Relaxed structures from a DFT study of Ti on W's site in free-standing monolayer 2H-WSe2

They can include metastable forms and reference structures, such as a clean host or a free molecule. Learned potentials proposed many of the starting structures, and made any amorphous part.

A slab (Se72TiW35, charge -2), relaxed in HSE06:
108
Lattice="19.7233 0 0 -9.8616 17.0809 0 0 0 19" pbc="T T F"
Se 0.001 1.905 7.846
Se 3.285 1.896 7.844
Se 6.574 1.895 7.841
Se 9.862 1.896 7.84
Se 13.15 1.895 7.841
Se 16.44 1.896 7.843
Se 4.927 4.745 7.842
Se 8.217 4.744 7.841
Se 11.506 4.744 7.841
Se 14.795 4.745 7.841
Se -1.644 4.752 7.835
Se 1.643 4.752 7.835
Se -3.286 7.595 7.838
Se -0.001 7.595 7.839
Se 3.285 7.594 7.839
Se 6.572 7.592 7.841
Se 9.861 7.593 7.841
Se 13.15 7.593 7.84
Se -4.928 10.438 7.838
Se -1.642 10.439 7.838
Se 1.642 10.438 7.838
Se 4.926 10.438 7.838
Se 8.215 10.441 7.842
Se 11.506 10.442 7.842
Se -6.567 13.282 7.836
Se -3.284 13.283 7.839
Se 0 13.283 7.838
Se 3.284 13.283 7.839
Se 6.567 13.282 7.835
Se 9.862 13.289 7.844
Se -8.209 16.128 7.846
Se -4.923 16.127 7.835
Se -1.641 16.128 7.838
Se 1.642 16.128 7.838
Se 4.925 16.127 7.835
Se 8.213 16.128 7.846
Ti 0.002 0 9.5
W 4.932 2.846 9.5
W 8.219 2.845 9.5
W 11.505 2.845 9.499
W 14.793 2.847 9.499
W -1.655 2.87 9.5
W 1.656 2.869 9.5
W -3.284 5.703 9.499
W 0 5.701 9.5
W 3.283 5.702 9.5
W 6.573 5.695 9.5
W 9.862 5.694 9.5
W 13.15 5.695 9.5
W -4.928 8.543 9.5
W -1.643 8.545 9.5
W 1.642 8.544 9.5
W 4.927 8.542 9.5
W 8.216 8.541 9.5
W 11.506 8.541 9.5
W -6.565 11.386 9.5
W -3.283 11.385 9.5
W 0 11.387 9.5
W 3.283 11.385 9.5
W 6.563 11.386 9.5
W 9.86 11.388 9.5
W -8.203 14.213 9.5
W -4.923 14.23 9.5
W -1.639 14.231 9.5
W 1.64 14.231 9.5
W 4.924 14.23 9.499
W 8.204 14.212 9.5
W -6.546 17.079 9.5
W -3.28 17.073 9.5
W 0.001 17.077 9.5
W 3.281 17.073 9.499
W 6.549 17.079 9.499
Se 0 1.905 11.154
Se 3.285 1.896 11.156
Se 6.575 1.895 11.158
Se 9.863 1.896 11.159
Se 13.15 1.895 11.158
Se 16.44 1.896 11.156
Se 4.927 4.745 11.158
Se 8.217 4.744 11.159
Se 11.507 4.744 11.158
Se 14.795 4.745 11.158
Se -1.644 4.752 11.164
Se 1.642 4.752 11.164
Se -3.286 7.595 11.161
Se -0.001 7.595 11.16
Se 3.285 7.594 11.161
Se 6.572 7.592 11.159
Se 9.861 7.593 11.159
Se 13.15 7.593 11.159
Se -4.927 10.438 11.161
Se -1.642 10.439 11.161
Se 1.642 10.439 11.161
Se 4.926 10.438 11.161
Se 8.215 10.441 11.158
Se 11.506 10.441 11.158
Se -6.567 13.281 11.165
Se -3.283 13.283 11.16
Se 0.001 13.283 11.161
Se 3.284 13.283 11.16
Se 6.567 13.282 11.164
Se 9.861 13.29 11.156
Se -8.209 16.129 11.154
Se -4.923 16.128 11.165
Se -1.64 16.128 11.161
Se 1.642 16.128 11.161
Se 4.925 16.127 11.164
Se 8.212 16.128 11.153

A slab (Se72TiW35, charge +1, net moment 3 μB), relaxed in rev-vdW-DF2:
108
Lattice="19.8263 0 0 -9.9132 17.1701 0 0 0 19" pbc="T T F"
Se 0.001 1.94 7.843
Se 3.3 1.905 7.825
Se 6.612 1.909 7.818
Se 9.913 1.909 7.814
Se 13.214 1.908 7.818
Se 16.526 1.905 7.825
Se -1.658 4.8 7.807
Se 1.658 4.8 7.807
Se 4.959 4.772 7.818
Se 8.262 4.77 7.818
Se 11.564 4.77 7.817
Se 14.867 4.772 7.818
Se -3.307 7.638 7.816
Se 0 7.641 7.818
Se 3.307 7.638 7.816
Se 6.61 7.63 7.814
Se 9.913 7.63 7.818
Se 13.216 7.631 7.814
Se -4.952 10.487 7.816
Se -1.65 10.494 7.814
Se 1.65 10.494 7.814
Se 4.952 10.487 7.816
Se 8.26 10.489 7.818
Se 11.566 10.489 7.818
Se -6.585 13.334 7.807
Se -3.295 13.349 7.818
Se 3.296 13.349 7.818
Se 6.585 13.334 7.807
Se 0 13.352 7.814
Se 9.914 13.36 7.825
Se -8.233 16.199 7.843
Se -4.927 16.205 7.807
Se -1.645 16.214 7.816
Se 1.645 16.214 7.816
Se 4.927 16.206 7.807
Se 8.232 16.2 7.843
Ti 0 -0.001 9.5
W 9.913 0.003 9.5
W -1.665 2.916 9.5
W 1.665 2.917 9.5
W 4.956 2.861 9.5
W 8.265 2.861 9.5
W 11.562 2.861 9.5
W 14.871 2.861 9.5
W -3.309 5.733 9.5
W 0 5.732 9.5
W 3.308 5.733 9.5
W 6.61 5.727 9.5
W 9.913 5.723 9.5
W 13.216 5.727 9.5
W -1.654 8.592 9.5
W 1.654 8.592 9.5
W 4.959 8.583 9.5
W 8.259 8.582 9.5
W 11.568 8.582 9.5
W 14.867 8.583 9.5
W -6.602 11.438 9.5
W -3.299 11.441 9.5
W 0 11.446 9.5
W 3.299 11.441 9.5
W 6.602 11.438 9.5
W 9.913 11.448 9.5
W -8.219 14.27 9.5
W -4.948 14.303 9.5
W -1.645 14.306 9.5
W 1.645 14.306 9.5
W 4.948 14.304 9.5
W 8.22 14.269 9.5
W -6.555 17.153 9.5
W -3.294 17.168 9.5
W 3.294 17.168 9.5
W 6.555 17.154 9.5
Se 0 1.94 11.157
Se 3.3 1.905 11.175
Se 6.612 1.909 11.182
Se 9.913 1.909 11.185
Se 13.214 1.909 11.182
Se 16.526 1.906 11.176
Se -1.658 4.8 11.193
Se 1.658 4.8 11.193
Se 4.959 4.772 11.182
Se 8.262 4.77 11.182
Se 11.564 4.77 11.182
Se 14.867 4.772 11.181
Se -3.307 7.638 11.184
Se 0 7.641 11.182
Se 3.306 7.638 11.184
Se 6.61 7.63 11.185
Se 9.913 7.63 11.182
Se 13.216 7.631 11.185
Se -4.951 10.487 11.184
Se -1.65 10.494 11.186
Se 1.65 10.494 11.186
Se 4.951 10.487 11.184
Se 8.26 10.489 11.182
Se 11.566 10.489 11.182
Se -6.584 13.333 11.193
Se -3.295 13.349 11.182
Se 3.296 13.349 11.182
Se 6.585 13.334 11.193
Se 0 13.352 11.186
Se 9.914 13.359 11.176
Se -8.232 16.2 11.158
Se -4.927 16.206 11.193
Se -1.645 16.214 11.184
Se 1.644 16.214 11.184
Se 4.927 16.205 11.193
Se 8.233 16.199 11.158

A slab (Se72TiW35, net moment 2 μB), relaxed in rev-vdW-DF2:
108
Lattice="19.8263 0 0 -9.9132 17.1701 0 0 0 19" pbc="T T F"
Se 3.294 1.901 7.832
Se 6.61 1.908 7.819
Se 9.913 1.908 7.816
Se 13.217 1.908 7.818
Se 16.532 1.901 7.831
Se -1.656 4.803 7.804
Se 1.656 4.803 7.804
Se 4.956 4.77 7.82
Se 8.261 4.769 7.82
Se 11.566 4.769 7.82
Se 14.87 4.77 7.819
Se -3.306 7.639 7.817
Se 0 7.642 7.819
Se 3.307 7.639 7.818
Se 6.609 7.631 7.818
Se 9.913 7.629 7.817
Se 13.217 7.631 7.818
Se -4.952 10.49 7.813
Se -1.651 10.496 7.816
Se 1.651 10.496 7.816
Se 4.952 10.49 7.813
Se 8.258 10.488 7.82
Se 11.568 10.489 7.82
Se -6.604 13.345 7.822
Se -3.3 13.349 7.818
Se 3.299 13.349 7.817
Se 6.604 13.344 7.822
Se 9.913 13.344 7.81
Se 0 13.352 7.815
Se -8.239 16.205 7.829
Se -4.932 16.204 7.806
Se -1.648 16.214 7.819
Se 1.648 16.214 7.819
Se 4.932 16.204 7.806
Se 8.239 16.204 7.828
Se 0.001 1.932 7.854
W 6.613 -0.001 9.5
W 9.913 0.003 9.5
W 13.213 -0.001 9.499
W -1.659 2.927 9.5
W 1.659 2.928 9.5
W 4.956 2.86 9.5
W 8.263 2.859 9.5
W 11.563 2.859 9.5
W 14.871 2.859 9.499
W -3.305 5.734 9.5
W 0 5.733 9.5
W 3.305 5.733 9.5
W 6.607 5.725 9.5
W 9.913 5.724 9.5
W 13.22 5.725 9.5
W -4.957 8.588 9.5
W -1.654 8.593 9.5
W 1.654 8.593 9.5
W 4.957 8.589 9.5
W 8.262 8.581 9.5
W 11.564 8.581 9.5
W -6.597 11.435 9.5
W -3.303 11.443 9.5
W 0 11.448 9.5
W 3.303 11.443 9.499
W 6.597 11.435 9.5
W 9.913 11.444 9.5
W -4.946 14.307 9.5
W -1.647 14.304 9.5
W 1.647 14.304 9.499
W 4.946 14.307 9.499
W 8.268 14.284 9.5
W 11.558 14.283 9.5
W -6.56 17.142 9.5
W 6.562 17.142 9.5
Ti 9.914 17.119 9.5
Se 0 1.933 11.146
Se 3.294 1.901 11.168
Se 6.61 1.908 11.181
Se 9.913 1.907 11.184
Se 13.217 1.908 11.181
Se 16.531 1.901 11.168
Se -1.656 4.803 11.196
Se 1.656 4.803 11.196
Se 4.956 4.77 11.181
Se 8.261 4.769 11.18
Se 11.566 4.769 11.18
Se 14.87 4.77 11.18
Se -3.306 7.639 11.182
Se 0 7.642 11.18
Se 3.307 7.64 11.182
Se 6.609 7.631 11.182
Se 9.913 7.629 11.183
Se 13.217 7.631 11.182
Se -4.952 10.49 11.186
Se -1.651 10.496 11.183
Se 1.651 10.496 11.183
Se 4.952 10.49 11.186
Se 8.258 10.488 11.18
Se 11.568 10.489 11.179
Se -6.604 13.344 11.178
Se -3.299 13.349 11.182
Se 3.299 13.349 11.182
Se 6.604 13.344 11.177
Se 9.913 13.343 11.19
Se 0 13.352 11.184
Se -8.239 16.205 11.172
Se -4.931 16.204 11.194
Se -1.648 16.214 11.18
Se 1.648 16.214 11.18
Se 4.932 16.204 11.193
Se 8.239 16.204 11.172

A slab (Se72TiW35, charge -1, net moment 1 μB), relaxed in rev-vdW-DF2:
108
Lattice="19.8263 0 0 -9.9132 17.1701 0 0 0 19" pbc="T T F"
Se 0.002 1.921 7.84
Se 3.309 1.909 7.816
Se 6.611 1.907 7.821
Se 9.914 1.906 7.819
Se 13.222 1.905 7.82
Se 16.543 1.896 7.843
Se -1.651 4.799 7.801
Se 1.655 4.78 7.818
Se 4.956 4.771 7.823
Se 8.262 4.769 7.82
Se 11.568 4.768 7.822
Se 14.875 4.767 7.82
Se -3.304 7.637 7.821
Se 0.002 7.638 7.82
Se 3.304 7.637 7.816
Se 6.608 7.632 7.821
Se 9.914 7.631 7.82
Se 13.22 7.631 7.819
Se -4.954 10.494 7.818
Se -1.652 10.496 7.817
Se 1.65 10.494 7.818
Se 4.952 10.49 7.815
Se 8.259 10.493 7.822
Se 11.568 10.491 7.82
Se 3.299 13.349 7.819
Se 6.601 13.346 7.818
Se -6.608 13.353 7.821
Se -3.304 13.354 7.818
Se -0.003 13.353 7.817
Se 9.915 13.35 7.816
Se -8.253 16.212 7.808
Se -4.955 16.217 7.821
Se -1.652 16.214 7.817
Se 1.647 16.213 7.821
Se 4.932 16.2 7.8
Se 8.25 16.207 7.839
W 3.314 0.009 9.501
W -1.638 2.93 9.5
W 1.677 2.88 9.501
W 4.959 2.86 9.501
W 8.264 2.862 9.5
W 11.567 2.856 9.5
W 14.873 2.86 9.5
W -3.3 5.727 9.5
W -0.005 5.732 9.501
W 3.303 5.738 9.501
W 6.61 5.724 9.5
W 9.914 5.723 9.5
W 13.223 5.724 9.5
W -4.957 8.589 9.5
W -1.65 8.593 9.5
W 1.655 8.59 9.5
W 4.953 8.587 9.5
W 8.261 8.584 9.5
W 11.567 8.583 9.5
W -6.602 11.443 9.5
W -3.302 11.447 9.5
W -0.002 11.448 9.5
W 3.302 11.442 9.5
W 6.595 11.44 9.5
W 9.916 11.446 9.5
W -4.952 14.306 9.5
W -1.651 14.307 9.5
W 1.646 14.303 9.5
W 4.947 14.308 9.5
W 8.258 14.278 9.5
W 11.562 14.296 9.501
Ti -9.866 17.142 9.501
W 6.557 17.124 9.5
W -3.298 17.166 9.5
W -0.003 17.168 9.5
W 3.303 17.164 9.5
Se 0.002 1.921 11.161
Se 3.31 1.909 11.185
Se 6.612 1.906 11.18
Se 9.914 1.906 11.181
Se 13.222 1.905 11.18
Se 16.543 1.895 11.158
Se -1.651 4.799 11.2
Se 1.655 4.78 11.183
Se 4.956 4.771 11.178
Se 8.262 4.769 11.181
Se 11.568 4.768 11.178
Se 14.874 4.767 11.18
Se -3.304 7.637 11.179
Se 0.002 7.639 11.181
Se 3.304 7.637 11.185
Se 6.608 7.632 11.18
Se 9.914 7.631 11.18
Se 13.22 7.631 11.181
Se -4.954 10.494 11.183
Se -1.652 10.496 11.183
Se 1.65 10.494 11.182
Se 4.951 10.49 11.185
Se 8.259 10.493 11.178
Se 11.568 10.491 11.18
Se 3.299 13.349 11.18
Se 6.601 13.347 11.182
Se 9.915 13.35 11.185
Se -6.608 13.353 11.18
Se -3.303 13.354 11.182
Se -0.003 13.353 11.183
Se -8.253 16.212 11.193
Se -4.955 16.217 11.18
Se -1.652 16.213 11.182
Se 1.647 16.213 11.179
Se 4.932 16.2 11.199
Se 8.249 16.207 11.162

A slab (Se72TiW35, charge -2), relaxed in rev-vdW-DF2:
108
Lattice="19.8263 0 0 -9.9132 17.1701 0 0 0 19" pbc="T T F"
Se 0.001 1.916 7.826
Se 3.299 1.904 7.825
Se 6.607 1.904 7.821
Se 9.914 1.905 7.82
Se 13.221 1.904 7.822
Se 16.529 1.904 7.826
Se -1.651 4.778 7.813
Se 1.65 4.778 7.814
Se 4.952 4.769 7.821
Se 8.259 4.768 7.821
Se 11.567 4.768 7.821
Se 14.874 4.769 7.821
Se -3.302 7.635 7.818
Se 0 7.636 7.818
Se 3.302 7.634 7.818
Se 6.606 7.633 7.82
Se 9.913 7.634 7.821
Se 13.22 7.633 7.82
Se -4.952 10.493 7.817
Se -1.65 10.494 7.817
Se 1.65 10.494 7.818
Se 4.952 10.493 7.818
Se 8.258 10.498 7.822
Se 11.566 10.498 7.822
Se -6.6 13.352 7.815
Se -3.3 13.352 7.819
Se 0 13.352 7.817
Se 3.301 13.352 7.819
Se 6.6 13.352 7.815
Se 9.914 13.362 7.825
Se -8.253 16.213 7.826
Se -4.949 16.211 7.813
Se -1.65 16.212 7.818
Se 1.65 16.212 7.819
Se 4.949 16.21 7.815
Se 8.254 16.212 7.828
Ti 0.001 0.001 9.5
W -1.658 2.887 9.5
W 1.659 2.886 9.499
W 4.955 2.861 9.499
W 8.261 2.859 9.499
W 11.566 2.859 9.5
W 14.872 2.861 9.5
W -3.299 5.733 9.499
W 0 5.732 9.499
W 3.299 5.732 9.499
W 6.606 5.724 9.499
W 9.913 5.724 9.499
W 13.22 5.725 9.499
W -4.952 8.588 9.499
W -1.651 8.59 9.499
W 1.65 8.59 9.499
W 4.951 8.588 9.499
W 8.258 8.587 9.499
W 11.567 8.587 9.499
W -6.598 11.447 9.499
W -3.299 11.445 9.499
W 0 11.447 9.499
W 3.299 11.445 9.5
W 6.597 11.446 9.5
W 9.912 11.45 9.5
W -8.243 14.291 9.5
W -4.948 14.305 9.499
W -1.648 14.304 9.499
W 1.648 14.304 9.5
W 4.948 14.305 9.501
W 8.244 14.289 9.501
W -6.582 17.163 9.5
W -3.299 17.161 9.499
W 0 17.165 9.5
W 3.299 17.16 9.501
W 6.583 17.162 9.501
Se 0.001 1.916 11.173
Se 3.299 1.904 11.174
Se 6.607 1.904 11.177
Se 9.914 1.905 11.179
Se 13.221 1.904 11.178
Se 16.529 1.905 11.175
Se -1.651 4.779 11.185
Se 1.65 4.778 11.184
Se 4.952 4.769 11.177
Se 8.259 4.769 11.177
Se 11.567 4.769 11.177
Se 14.874 4.77 11.178
Se -3.302 7.635 11.18
Se -0.001 7.636 11.18
Se 3.301 7.634 11.18
Se 6.606 7.633 11.178
Se 9.913 7.634 11.177
Se 13.22 7.633 11.178
Se -4.952 10.493 11.18
Se -1.65 10.494 11.181
Se 1.65 10.493 11.181
Se 4.951 10.493 11.182
Se 8.258 10.497 11.178
Se 11.567 10.497 11.177
Se -6.6 13.351 11.185
Se -3.3 13.352 11.18
Se 0 13.352 11.182
Se 3.3 13.352 11.181
Se 6.601 13.351 11.186
Se 9.914 13.362 11.176
Se -8.253 16.213 11.174
Se -4.949 16.211 11.186
Se -1.65 16.212 11.181
Se 1.65 16.212 11.181
Se 4.949 16.21 11.187
Se 8.255 16.212 11.173
